Relaxed surfaces of NbLa7 (Fm-3m)

Miller indices refer to the conventional cell with roughly a = 9.8 Å. A slab's termination, or an adsorbate's site, needn't be the most stable one. Unless it was free, the lattice is the bulk crystal's, which may come from another functional.

A (111) slab (42 La and 6 Nb atoms), relaxed in LDA with the first 16 atoms held:
48
Lattice="6.9026 0 0 0 11.9556 0 0 0 29.7298" pbc="T T F"
La 0 1.993 13.456
La 3.451 1.993 13.456
La 1.726 4.981 13.456
La 5.177 4.981 13.456
La 0 7.97 13.456
La 3.451 7.97 13.456
La 1.726 10.959 13.456
La 5.177 10.959 13.456
La 1.726 0.996 16.274
La 5.177 0.996 16.274
Nb 0 3.985 16.274
La 3.451 3.985 16.274
La 1.726 6.974 16.274
La 5.177 6.974 16.274
La 0 9.963 16.274
Nb 3.451 9.963 16.274
La 3.449 9.943 7.646
La 0.005 3.95 7.657
La 1.574 0.915 8.059
La 5.316 0.918 8.059
La 3.451 4.128 8.069
La 1.861 6.896 8.07
La 5.03 6.892 8.06
La 6.902 10.109 8.065
La 1.675 2.941 10.639
La 5.236 2.934 10.642
La 6.898 5.955 10.621
La 1.779 8.923 10.635
La 5.123 8.928 10.635
La 3.456 11.932 10.613
Nb 3.462 5.834 10.858
Nb 0.011 11.787 10.869
La 3.493 11.772 18.948
La 1.655 2.961 18.998
La 5.194 8.96 19.046
La 1.775 9.061 19
La 5.132 3.126 19.078
La 0.263 5.749 19.114
La 3.595 6.021 19.408
La 0.021 0.066 19.479
Nb 3.233 1.45 21.288
Nb 6.668 8.816 21.272
La 6.642 2.432 21.989
La 3.087 8.064 21.987
La 6.621 6.327 22.12
La 3.074 3.902 22.189
La 5.139 10.893 22.213
La 1.796 11.338 22.224

A (100) slab (21 La and 3 Nb atoms), relaxed in LDA with the first 8 atoms held:
24
Lattice="6.9026 0 0 0 6.9026 0 0 0 27.8421" pbc="T T F"
La 1.726 1.726 12.701
La 5.177 1.726 12.701
La 1.726 5.177 12.701
La 5.177 5.177 12.701
Nb 0 0 15.141
La 3.451 0 15.141
La 0 3.451 15.141
La 3.451 3.451 15.141
La 1.87 1.87 8.029
La 5.032 1.87 8.029
La 1.87 5.032 8.029
La 5.032 5.032 8.029
La 0 0 10.205
La 3.451 0 10.386
La 0 3.451 10.386
Nb 3.451 3.451 10.405
La 1.682 1.682 17.479
La 5.22 1.682 17.479
La 1.682 5.22 17.479
La 5.22 5.22 17.479
Nb 3.451 3.451 19.085
La 3.451 0 19.997
La 0 3.451 19.997
La 0 0 20.061

A (211) slab (42 La and 6 Nb atoms), relaxed in LDA with the first 16 atoms held:
48
Lattice="6.9026 0 0 0 16.9078 0 0 0 26.5993" pbc="T T F"
La 1.726 2.818 11.805
La 5.177 2.818 11.805
La 1.726 11.272 11.805
La 5.177 11.272 11.805
Nb 0 0 12.801
La 3.451 0 12.801
La 0 8.454 12.801
La 3.451 8.454 12.801
La 1.726 5.636 13.798
La 5.177 5.636 13.798
La 1.726 14.09 13.798
La 5.177 14.09 13.798
La 0 2.818 14.794
La 3.451 2.818 14.794
La 0 11.272 14.794
Nb 3.451 11.272 14.794
La 1.97 5.727 7.928
La 5.183 5.702 7.856
La 4.911 14.433 7.917
La 1.269 13.247 7.978
La 3.989 10.994 8.328
La 3.568 2.708 8.697
La 0.003 3.018 8.847
La 0.402 9.248 8.987
Nb 6.255 11.676 9.261
La 3.723 7.797 9.91
La 1.773 16.784 9.877
La 5.445 0.062 9.986
Nb 3.633 5.111 10.524
La 3.554 13.922 10.622
La 0.192 5.978 10.752
La 0.032 14.227 11.036
La 1.641 16.706 15.462
La 1.809 8.525 15.679
La 5.054 8.58 15.779
Nb 0.199 5.768 16.093
La 5.319 16.825 16.222
La 3.943 5.646 16.691
La 3.49 13.627 16.797
La 0.237 13.862 16.97
Nb 3.901 1.905 17.22
La 1.826 10.788 17.746
La 5.083 10.975 17.693
La 1.937 0.786 18.342
La 5.706 3.386 18.405
La 1.929 4.252 18.364
La 0.021 7.146 18.409
La 3.492 7.998 18.86
